Relaxed structures: KCaClBr2

In KCaClBr2, one K atom in 6 was replaced by Rb or Sr. All runs used one cell of 30 atoms, in which the atoms and the lattice relaxed.

KCaClBr2 (Cmcm), relaxed in r2SCAN (our DFT code):
{"group": "Cmcm", "cell": {"a": 4.252, "b": 14.094, "c": 10.23}, "sites": [["Br", "8f", 0, 0.3649, 0.5571], ["Ca", "4a", 0, 0, 0], ["Cl", "4c", 0, 0.0686, 0.75], ["K", "4c", 0, 0.2661, 0.25]]}

KCaClBr2 (Cmcm), relaxed in r2SCAN+D3(BJ) (our DFT code):
{"group": "Cmcm", "cell": {"a": 4.218, "b": 13.922, "c": 10.169}, "sites": [["Br", "8f", 0, 0.3636, 0.5577], ["Ca", "4a", 0, 0, 0], ["Cl", "4c", 0, 0.069, 0.75], ["K", "4c", 0, 0.2652, 0.25]]}

KCaClBr2 (Cmcm), relaxed in rev-vdW-DF2 (CP2K):
{"group": "Cmcm", "cell": {"a": 4.247, "b": 14.009, "c": 10.214}, "sites": [["Br", "8f", 0, 0.3633, 0.557], ["Ca", "4a", 0, 0, 0], ["Cl", "4c", 0, 0.0691, 0.75], ["K", "4c", 0, 0.2664, 0.25]]}

Rb substituting for K in KCaClBr2 (Cmcm), 1 in 6, relaxed in r2SCAN (our DFT code):
{"group": "Amm2", "cell": {"a": 10.256, "b": 12.783, "c": 14.168}, "sites": [["Br", "4c", 0.1903, 0, 0.967], ["Br", "4c", 0.3068, 0, 0.6986], ["Br", "8f", 0.193, 0.1669, 0.4685], ["Br", "8f", 0.304, 0.1674, 0.1995], ["Ca", "4c", 0.2493, 0, 0.3343], ["Ca", "8f", 0.249, 0.1665, 0.8332], ["Cl", "2a", 0, 0, 0.2656], ["Cl", "2b", 0.5, 0, 0.4012], ["Cl", "4d", 0, 0.1662, 0.7644], ["Cl", "4e", 0.5, 0.1705, 0.898], ["K", "2a", 0, 0, 0.5997], ["K", "4d", 0, 0.1668, 0.1002], ["K", "4e", 0.5, 0.1664, 0.567], ["Rb", "2b", 0.5, 0, 0.069]]}

Rb substituting for K in KCaClBr2 (Cmcm), 1 in 6, relaxed in PBEsol (our DFT code):
{"group": "Amm2", "cell": {"a": 10.149, "b": 12.655, "c": 14.02}, "sites": [["Br", "4c", 0.1904, 0, 0.9673], ["Br", "4c", 0.3067, 0, 0.6984], ["Br", "8f", 0.1931, 0.1669, 0.4688], ["Br", "8f", 0.3039, 0.1673, 0.1992], ["Ca", "4c", 0.2494, 0, 0.3343], ["Ca", "8f", 0.249, 0.1665, 0.8333], ["Cl", "2a", 0, 0, 0.2655], ["Cl", "2b", 0.5, 0, 0.4013], ["Cl", "4d", 0, 0.1663, 0.7643], ["Cl", "4e", 0.5, 0.1705, 0.8983], ["K", "2a", 0, 0, 0.6002], ["K", "4d", 0, 0.1668, 0.1007], ["K", "4e", 0.5, 0.1663, 0.5665], ["Rb", "2b", 0.5, 0, 0.0686]]}

Rb substituting for K in KCaClBr2 (Cmcm), 1 in 6, relaxed in r2SCAN+D3(BJ) (our DFT code):
{"group": "Amm2", "cell": {"a": 10.199, "b": 12.681, "c": 13.992}, "sites": [["Br", "4c", 0.1897, 0, 0.9684], ["Br", "4c", 0.3074, 0, 0.6974], ["Br", "8f", 0.1924, 0.1669, 0.4699], ["Br", "8f", 0.3044, 0.1676, 0.1982], ["Ca", "4c", 0.2494, 0, 0.3343], ["Ca", "8f", 0.2489, 0.1665, 0.8333], ["Cl", "2a", 0, 0, 0.2652], ["Cl", "2b", 0.5, 0, 0.4016], ["Cl", "4d", 0, 0.1661, 0.7641], ["Cl", "4e", 0.5, 0.1709, 0.8981], ["K", "2a", 0, 0, 0.5987], ["K", "4d", 0, 0.1668, 0.0995], ["K", "4e", 0.5, 0.1665, 0.5681], ["Rb", "2b", 0.5, 0, 0.0693]]}

Rb substituting for K in KCaClBr2 (Cmcm), 1 in 6, relaxed in HSE06 (our DFT code):
{"group": "Amm2", "cell": {"a": 10.29, "b": 12.881, "c": 14.359}, "sites": [["Br", "4c", 0.1911, 0, 0.965], ["Br", "4c", 0.3062, 0, 0.7003], ["Br", "8f", 0.1937, 0.1669, 0.4667], ["Br", "8f", 0.3035, 0.1672, 0.2013], ["Ca", "4c", 0.2492, 0, 0.3343], ["Ca", "8f", 0.2492, 0.1665, 0.8332], ["Cl", "2a", 0, 0, 0.2657], ["Cl", "2b", 0.5, 0, 0.4011], ["Cl", "4d", 0, 0.1664, 0.7645], ["Cl", "4e", 0.5, 0.17, 0.8983], ["K", "2a", 0, 0, 0.6015], ["K", "4d", 0, 0.1668, 0.1018], ["K", "4e", 0.5, 0.1662, 0.5651], ["Rb", "2b", 0.5, 0, 0.0683]]}

Rb substituting for K in KCaClBr2 (Cmcm), 1 in 6, relaxed in rev-vdW-DF2 (CP2K):
{"group": "Amm2", "cell": {"a": 10.243, "b": 12.767, "c": 14.079}, "sites": [["Br", "4c", 0.1898, 0, 0.9685], ["Br", "4c", 0.3068, 0, 0.6972], ["Br", "8f", 0.193, 0.1669, 0.4702], ["Br", "8f", 0.3038, 0.1675, 0.1979], ["Ca", "4c", 0.2493, 0, 0.3343], ["Ca", "8f", 0.2488, 0.1665, 0.8333], ["Cl", "2a", 0, 0, 0.265], ["Cl", "2b", 0.5, 0, 0.4018], ["Cl", "4d", 0, 0.1662, 0.7638], ["Cl", "4e", 0.5, 0.1713, 0.8983], ["K", "2a", 0, 0, 0.5999], ["K", "4d", 0, 0.1668, 0.1004], ["K", "4e", 0.5, 0.1663, 0.5671], ["Rb", "2b", 0.5, 0, 0.0684]]}

Sr substituting for K in KCaClBr2 (Cmcm), 1 in 6, relaxed in r2SCAN (our DFT code):
{"group": "Amm2", "cell": {"a": 10.169, "b": 12.792, "c": 13.896}, "sites": [["Br", "4c", 0.2016, 0, 0.9732], ["Br", "4c", 0.3085, 0, 0.6988], ["Br", "8f", 0.1935, 0.1668, 0.4686], ["Br", "8f", 0.3158, 0.1639, 0.1935], ["Ca", "4c", 0.2497, 0, 0.3323], ["Ca", "8f", 0.2514, 0.1682, 0.8322], ["Cl", "2a", 0, 0, 0.2597], ["Cl", "2b", 0.5, 0, 0.4006], ["Cl", "4d", 0, 0.1677, 0.7648], ["Cl", "4e", 0.5, 0.1586, 0.9134], ["K", "2a", 0, 0, 0.5976], ["K", "4d", 0, 0.1682, 0.096], ["K", "4e", 0.5, 0.1614, 0.568], ["Sr", "2b", 0.5, 0, 0.0719]]}

Sr substituting for K in KCaClBr2 (Cmcm), 1 in 6, relaxed in PBEsol (our DFT code):
{"group": "Amm2", "cell": {"a": 10.071, "b": 12.656, "c": 13.724}, "sites": [["Br", "4c", 0.2032, 0, 0.974], ["Br", "4c", 0.3084, 0, 0.6981], ["Br", "8f", 0.1937, 0.1667, 0.4691], ["Br", "8f", 0.3163, 0.1638, 0.1928], ["Ca", "4c", 0.2495, 0, 0.332], ["Ca", "8f", 0.2518, 0.1682, 0.8323], ["Cl", "2a", 0, 0, 0.2592], ["Cl", "2b", 0.5, 0, 0.3999], ["Cl", "4d", 0, 0.1678, 0.7652], ["Cl", "4e", 0.5, 0.1579, 0.9138], ["K", "2a", 0, 0, 0.5981], ["K", "4d", 0, 0.1682, 0.0961], ["K", "4e", 0.5, 0.1615, 0.5676], ["Sr", "2b", 0.5, 0, 0.0724]]}

Sr substituting for K in KCaClBr2 (Cmcm), 1 in 6, relaxed in r2SCAN+D3(BJ) (our DFT code):
{"group": "Amm2", "cell": {"a": 10.11, "b": 12.684, "c": 13.745}, "sites": [["Br", "4c", 0.2003, 0, 0.974], ["Br", "4c", 0.309, 0, 0.6975], ["Br", "8f", 0.1929, 0.1669, 0.4701], ["Br", "8f", 0.316, 0.1642, 0.1928], ["Ca", "4c", 0.2493, 0, 0.3326], ["Ca", "8f", 0.2514, 0.1682, 0.8321], ["Cl", "2a", 0, 0, 0.2592], ["Cl", "2b", 0.5, 0, 0.4007], ["Cl", "4d", 0, 0.1679, 0.7642], ["Cl", "4e", 0.5, 0.1589, 0.913], ["K", "2a", 0, 0, 0.5971], ["K", "4d", 0, 0.1681, 0.0952], ["K", "4e", 0.5, 0.1616, 0.5686], ["Sr", "2b", 0.5, 0, 0.0729]]}

Sr substituting for K in KCaClBr2 (Cmcm), 1 in 6, relaxed in HSE06 (our DFT code):
{"group": "Amm2", "cell": {"a": 10.202, "b": 12.917, "c": 14.029}, "sites": [["Br", "4c", 0.2034, 0, 0.9721], ["Br", "4c", 0.3078, 0, 0.7005], ["Br", "8f", 0.1941, 0.1666, 0.4662], ["Br", "8f", 0.3158, 0.1638, 0.1946], ["Ca", "4c", 0.2501, 0, 0.3315], ["Ca", "8f", 0.2516, 0.1681, 0.8324], ["Cl", "2a", 0, 0, 0.2591], ["Cl", "2b", 0.5, 0, 0.4011], ["Cl", "4d", 0, 0.1676, 0.765], ["Cl", "4e", 0.5, 0.158, 0.9148], ["K", "2a", 0, 0, 0.5985], ["K", "4d", 0, 0.1685, 0.0971], ["K", "4e", 0.5, 0.1611, 0.5675], ["Sr", "2b", 0.5, 0, 0.0715]]}

Sr substituting for K in KCaClBr2 (Cmcm), 1 in 6, relaxed in rev-vdW-DF2 (CP2K):
{"group": "Amm2", "cell": {"a": 10.156, "b": 12.958, "c": 13.867}, "sites": [["Br", "4c", 0.201, 0, 0.9734], ["Br", "4c", 0.3075, 0, 0.6989], ["Br", "8f", 0.1941, 0.1666, 0.4683], ["Br", "8f", 0.3136, 0.1643, 0.193], ["Ca", "4c", 0.2482, 0, 0.3326], ["Ca", "8f", 0.2507, 0.1677, 0.8327], ["Cl", "2a", 0, 0, 0.2576], ["Cl", "2b", 0.5, 0, 0.4008], ["Cl", "4d", 0, 0.1681, 0.7626], ["Cl", "4e", 0.5, 0.1588, 0.9162], ["K", "2a", 0, 0, 0.5985], ["K", "4d", 0, 0.1681, 0.0963], ["K", "4e", 0.5, 0.1606, 0.5675], ["Sr", "2b", 0.5, 0, 0.0722]]}
